Relaxed structures: P63/mmc Re(10-10) on R-3m B6O(10-11)

2 cells of Re(10-10) on 1 of B6O(10-11), with [1-213] along [1-10-1]; the film is strained by −1.7% and −2.4% in the plane and +1.5% along its normal. The learned potential PET-MAD placed the film on the substrate, for up to three pairs of terminations. DFT then relaxed up to 6 Å on each side of the interface, with the rest of the substrate held and the rest of the film rigid, and the same atoms of each slab alone.

The interface (B48O8Re20), relaxed in r2SCAN+rVV10:
76
Lattice="5.1304 0 0 2.3172 4.5773 0 0 0 40.96" pbc="T T F"
O 0.652 0.4 6.508
B 3.692 2.268 6.813
B 5.06 3.11 6.819
B 5.157 1.421 7.226
B 3.598 3.957 7.225
B 3.585 1.151 8.123
B 2.647 2.678 8.123
B 6.117 2.707 8.111
B 5.177 4.234 8.112
B 5.107 1.477 8.997
B 3.625 3.888 8.997
B 5.121 3.147 9.516
B 3.6 2.213 9.553
O 0.68 0.417 9.764
O 5.762 3.542 10.805
B 1.319 0.811 11.041
B 2.858 1.757 11
B 2.819 0.076 11.574
B 1.341 2.481 11.574
B 3.791 1.285 12.441
B 2.858 2.801 12.441
B 5.478 1.258 12.46
B 3.597 4.319 12.46
B 2.798 0.062 13.327
B 1.319 2.468 13.327
B 1.28 0.787 13.901
B 2.819 1.733 13.86
O 5.824 3.579 14.096
O 3.445 2.117 15.155
B 0.541 0.333 15.35
B 6.45 3.964 15.391
B 4.154 1.057 15.924
B 2.819 3.229 15.924
B 5.672 1.377 16.791
B 6.41 2.895 16.81
B 3.791 4.438 16.791
B 5.478 4.412 16.81
B 4.132 1.044 17.677
B 2.797 3.215 17.677
B 0.502 0.309 18.21
B 6.41 3.94 18.252
O 3.507 2.155 18.446
O 1.129 0.693 19.506
B 4.133 2.54 19.731
B 5.667 3.482 19.695
B 5.625 1.803 20.271
B 4.149 4.204 20.271
B 4.082 1.471 21.149
B 3.155 2.978 21.149
B 6.601 3.016 21.144
B 5.673 4.527 21.144
B 5.623 1.782 22.02
B 4.13 4.212 22.02
B 4.097 2.518 22.62
B 5.66 3.478 22.62
O 1.155 0.71 22.723
Re 3.734 0.714 24.201
Re 2.324 3.006 24.201
Re 1.169 0.718 25.003
Re 4.893 3.006 24.99
Re 3.005 1.845 26.546
Re 6.778 4.164 26.549
Re 5.589 1.873 27.375
Re 4.196 4.138 27.375
Re 3.733 0.717 28.975
Re 2.327 3.005 28.975
Re 1.168 0.717 29.796
Re 4.892 3.006 29.796
Re 3.03 1.861 31.408
Re 6.754 4.149 31.408
Re 5.596 1.862 32.245
Re 4.189 4.15 32.245
Re 3.735 0.72 33.837
Re 2.328 3.009 33.837
Re 1.171 0.716 34.519
Re 4.894 3.005 34.519

The strained slab of P63/mmc Re(10-10) alone (Re20), relaxed in r2SCAN+rVV10:
20
Lattice="5.1304 0 0 2.3172 4.5773 0 0 0 24" pbc="T T F"
Re 3.722 0.706 6.835
Re 2.315 2.995 6.835
Re 1.156 0.708 7.559
Re 4.879 2.996 7.559
Re 3.018 1.851 9.141
Re 6.742 4.14 9.141
Re 5.583 1.851 9.982
Re 4.177 4.14 9.982
Re 3.721 0.707 11.584
Re 2.314 2.996 11.584
Re 1.156 0.707 12.403
Re 4.88 2.996 12.403
Re 3.018 1.85 14.014
Re 6.742 4.139 14.014
Re 5.584 1.852 14.852
Re 4.177 4.14 14.852
Re 3.722 0.71 16.443
Re 2.316 2.999 16.443
Re 1.158 0.706 17.126
Re 4.882 2.995 17.126
